Relaxed structures: WV3SeTe7

One point defect at a time was put into WV3SeTe7: V vacancy (site 2 of 3); W-on-Te antisite (site 6 of 7); Se-on-Te antisite (site 7 of 7). The perfect cell has 36 atoms. Its lattice was held, and the atoms relaxed.

WV3SeTe7 (R3m), spin-polarized, relaxed in r2SCAN+rVV10:
{"group": "R3m", "cell": {"a": 3.564, "c": 82.58}, "sites": [["Se", "3a", 0, 0, 0.5643], ["Te", "3a", 0, 0, 0.0646], ["Te", "3a", 0, 0, 0.1079], ["Te", "3a", 0, 0, 0.3127], ["Te", "3a", 0, 0, 0.3549], ["Te", "3a", 0, 0, 0.6036], ["Te", "3a", 0, 0, 0.8168], ["Te", "3a", 0, 0, 0.859], ["V", "3a", 0, 0, 0.0004], ["V", "3a", 0, 0, 0.2485], ["V", "3a", 0, 0, 0.5046], ["W", "3a", 0, 0, 0.7529]]}

WV3SeTe7 (R3m), spin-polarized, relaxed in rVV10:
{"group": "R3m", "cell": {"a": 3.611, "c": 82.528}, "sites": [["Se", "3a", 0, 0, 0.4358], ["Te", "3a", 0, 0, 0.1408], ["Te", "3a", 0, 0, 0.1836], ["Te", "3a", 0, 0, 0.3959], ["Te", "3a", 0, 0, 0.6448], ["Te", "3a", 0, 0, 0.6876], ["Te", "3a", 0, 0, 0.8918], ["Te", "3a", 0, 0, 0.936], ["V", "3a", 0, 0, 0.4955], ["V", "3a", 0, 0, 0.7514], ["V", "3a", 0, 0, 0.9996], ["W", "3a", 0, 0, 0.2472]]}

A neutral V vacancy (site 2 of 3) in WV3SeTe7 (R3m), 36-atom cell, spin-polarized, relaxed in r2SCAN+rVV10:
35
Lattice="5.3466 -3.0869 0 -5.3466 -3.0869 0 0 2.0579 -27.5268" pbc="T T T"
Te -1.782 -3.086 -25.923
Te 1.782 -3.087 -25.884
Te 0 0 -25.923
Te -1.388 -1.256 -22.321
Te 4.952 -1.256 -22.321
Te 1.782 -0.574 -22.321
V -1.783 -3.087 -20.176
V 0.001 0 -20.176
Se 0.014 -2.067 -19.047
Se 3.55 -2.067 -19.047
Se -3.564 -2.04 -19.047
Te -0.001 -4.117 -15.855
Te -1.781 -1.03 -15.855
Te 1.782 -1.028 -15.855
V -3.564 -2.058 -14.111
V 0.001 -2.059 -14.111
V 3.564 -2.059 -14.111
Te 0 -4.116 -12.374
Te -1.782 -1.03 -12.374
Te 1.782 -1.029 -12.374
Te -1.782 -3.087 -8.941
Te 1.782 -3.087 -8.941
Te 0 0 -8.941
W 0 -4.116 -7.153
W -1.782 -1.029 -7.153
W 1.782 -1.029 -7.153
Te -1.782 -3.087 -5.366
Te 1.782 -3.087 -5.366
Te 0 0 -5.366
Te -3.564 -2.057 -1.871
Te 0 -2.057 -1.867
Te 3.564 -2.057 -1.867
V -1.79 -3.082 -0.125
V 1.782 -3.095 -0.125
V 0.007 0.005 -0.125

A neutral V vacancy (site 2 of 3) in WV3SeTe7 (R3m), 36-atom cell, spin-polarized, relaxed in rVV10:
35
Lattice="5.4165 -3.1272 0 -5.4165 -3.1272 0 0 2.0848 -27.5094" pbc="T T T"
Te -1.806 -3.127 -25.845
Te 1.806 -3.127 -25.803
Te 0 0 -25.845
Te -0.33 -4.359 -22.296
Te -1.475 -1.232 -22.296
Te 1.806 -0.659 -22.296
V -1.805 -3.126 -20.228
V 0 0.001 -20.228
Se 0.031 -2.102 -19.089
Se 3.58 -2.102 -19.089
Se -3.611 -2.048 -19.09
Te -0.001 -4.171 -15.897
Te -1.804 -1.044 -15.897
Te 1.806 -1.042 -15.897
V -3.611 -2.085 -14.126
V 0.001 -2.086 -14.126
V 3.61 -2.086 -14.126
Te 0 -4.171 -12.365
Te -1.805 -1.044 -12.365
Te 1.806 -1.043 -12.365
Te -1.806 -3.128 -8.955
Te 1.806 -3.128 -8.956
Te 0 0 -8.955
W 0 -4.17 -7.131
W -1.806 -1.043 -7.131
W 1.806 -1.043 -7.131
Te -1.805 -3.128 -5.309
Te 1.806 -3.128 -5.309
Te 0 0 -5.309
Te -3.611 -2.084 -1.86
Te 0 -2.084 -1.855
Te 3.611 -2.084 -1.855
V -5.408 -3.122 -0.088
V -1.814 -3.122 -0.088
V 1.806 -3.137 -0.088

A neutral W-on-Te antisite (site 6 of 7) in WV3SeTe7 (R3m), 36-atom cell, spin-polarized, relaxed in r2SCAN+rVV10:
36
Lattice="5.3466 -3.0869 0 -5.3466 -3.0869 0 0 2.0579 -27.5268" pbc="T T T"
Te -1.782 -3.087 -25.823
Te 1.782 -3.087 -25.823
Te 0 0.001 -25.823
Te -3.565 -2.058 -22.301
Te 0 -2.059 -22.301
Te 3.565 -2.058 -22.301
V -1.784 -3.086 -20.504
V 1.784 -3.086 -20.504
V 0 -0.003 -20.504
Se -3.571 -2.055 -19.055
Se 0 -2.065 -19.055
Se 3.571 -2.055 -19.055
Te -1.783 -1.03 -15.937
Te 1.783 -1.03 -15.937
Te 0 -4.117 -15.643
V -3.41 -2.148 -14.103
V 3.41 -2.148 -14.103
V 0 -1.877 -14.104
W 0 -4.113 -12.989
Te -1.782 -1.03 -12.281
Te 1.782 -1.03 -12.281
Te -1.766 -3.096 -8.923
Te 1.766 -3.096 -8.923
Te 0 0.018 -8.923
W 0 -4.116 -7.116
W -1.782 -1.029 -7.145
W 1.782 -1.029 -7.145
Te -1.79 -3.082 -5.344
Te 1.79 -3.082 -5.344
Te 0 -0.009 -5.344
Te -3.565 -2.057 -1.783
Te 0 -2.058 -1.783
Te 3.565 -2.057 -1.783
V -1.782 -3.086 -0.036
V 1.782 -3.086 -0.036
V 0 0 -0.036

A neutral W-on-Te antisite (site 6 of 7) in WV3SeTe7 (R3m), 36-atom cell, spin-polarized, relaxed in rVV10:
36
Lattice="5.4165 -3.1272 0 -5.4165 -3.1272 0 0 2.0848 -27.5094" pbc="T T T"
Te -1.805 -3.127 -25.786
Te 1.805 -3.127 -25.786
Te 0 0.001 -25.786
Te -3.611 -2.085 -22.324
Te 0 -2.086 -22.324
Te 3.611 -2.085 -22.324
V -1.808 -3.126 -20.497
V 1.808 -3.126 -20.497
V 0 -0.003 -20.497
Se -3.617 -2.081 -19.028
Se 0 -2.092 -19.028
Se 3.617 -2.081 -19.028
Te -1.806 -1.043 -15.934
Te 1.806 -1.043 -15.934
Te 0 -4.171 -15.657
V -3.469 -2.168 -14.083
V 3.469 -2.168 -14.083
V 0 -1.92 -14.083
W 0 -4.169 -12.945
Te -1.806 -1.043 -12.25
Te 1.806 -1.043 -12.25
Te -1.788 -3.137 -8.951
Te 1.788 -3.137 -8.951
Te 0 0.021 -8.951
W 0 -4.169 -7.106
W -1.805 -1.042 -7.138
W 1.805 -1.042 -7.138
Te -1.814 -3.122 -5.302
Te 1.814 -3.122 -5.302
Te 0 -0.009 -5.301
Te -3.612 -2.084 -1.81
Te 0 -2.085 -1.81
Te 3.612 -2.084 -1.81
V -1.806 -3.127 -0.038
V 1.806 -3.127 -0.038
V 0 0 -0.038

A neutral Se-on-Te antisite (site 7 of 7) in WV3SeTe7 (R3m), 36-atom cell, spin-polarized, relaxed in r2SCAN+rVV10:
36
Lattice="5.3466 -3.0869 0 -5.3466 -3.0869 0 0 2.0579 -27.5268" pbc="T T T"
Te -1.782 -3.087 -25.81
Te 1.782 -3.087 -25.81
Te 0 0.001 -25.81
Te -3.565 -2.057 -22.292
Te 0 -2.058 -22.292
Te 3.565 -2.057 -22.292
V -1.784 -3.085 -20.493
V 1.784 -3.085 -20.493
V 0 -0.002 -20.493
Se -3.568 -2.055 -19.046
Se 0 -2.062 -19.046
Se 3.568 -2.055 -19.046
Te -1.782 -1.03 -15.933
Te 1.782 -1.03 -15.933
Se 0 -4.117 -15.717
V 0 -2.123 -14.212
V -3.62 -2.027 -14.212
V 3.62 -2.027 -14.212
Te -1.782 -1.03 -12.49
Te 1.782 -1.03 -12.49
Te 0 -4.117 -12.38
Te -1.784 -3.086 -8.924
Te 1.784 -3.086 -8.924
Te 0 -0.002 -8.924
W 0 -4.116 -7.136
W -1.782 -1.029 -7.133
W 1.782 -1.029 -7.133
Te -1.781 -3.087 -5.344
Te 1.781 -3.087 -5.344
Te 0 0.001 -5.344
Te -3.564 -2.057 -1.771
Te 0 -2.058 -1.771
Te 3.564 -2.057 -1.771
V -1.782 -3.086 -0.023
V 1.782 -3.086 -0.023
V 0 0.001 -0.024

A neutral Se-on-Te antisite (site 7 of 7) in WV3SeTe7 (R3m), 36-atom cell, spin-polarized, relaxed in rVV10:
36
Lattice="5.4165 -3.1272 0 -5.4165 -3.1272 0 0 2.0848 -27.5094" pbc="T T T"
Te -1.805 -3.127 -25.775
Te 1.805 -3.127 -25.775
Te 0 0.001 -25.775
Te -3.611 -2.084 -22.317
Te 0 -2.085 -22.316
Te 3.611 -2.084 -22.317
V -1.807 -3.125 -20.486
V 1.807 -3.125 -20.486
V 0 -0.001 -20.486
Se -3.615 -2.082 -19.022
Se 0 -2.088 -19.022
Se 3.615 -2.082 -19.022
Te -1.806 -1.043 -15.942
Te 1.806 -1.043 -15.942
Se 0 -4.171 -15.727
V 0 -2.151 -14.199
V -3.668 -2.053 -14.199
V 3.668 -2.053 -14.199
Te -1.806 -1.043 -12.452
Te 1.806 -1.043 -12.452
Te 0 -4.171 -12.342
Te -1.808 -3.126 -8.944
Te 1.808 -3.126 -8.944
Te 0 -0.003 -8.944
W 0 -4.17 -7.12
W -1.806 -1.043 -7.116
W 1.806 -1.043 -7.116
Te -1.805 -3.128 -5.294
Te 1.805 -3.128 -5.294
Te 0 0.001 -5.294
Te -3.611 -2.084 -1.801
Te 0 -2.084 -1.801
Te 3.611 -2.084 -1.801
V -1.805 -3.127 -0.028
V 1.805 -3.127 -0.028
V 0 0.001 -0.028
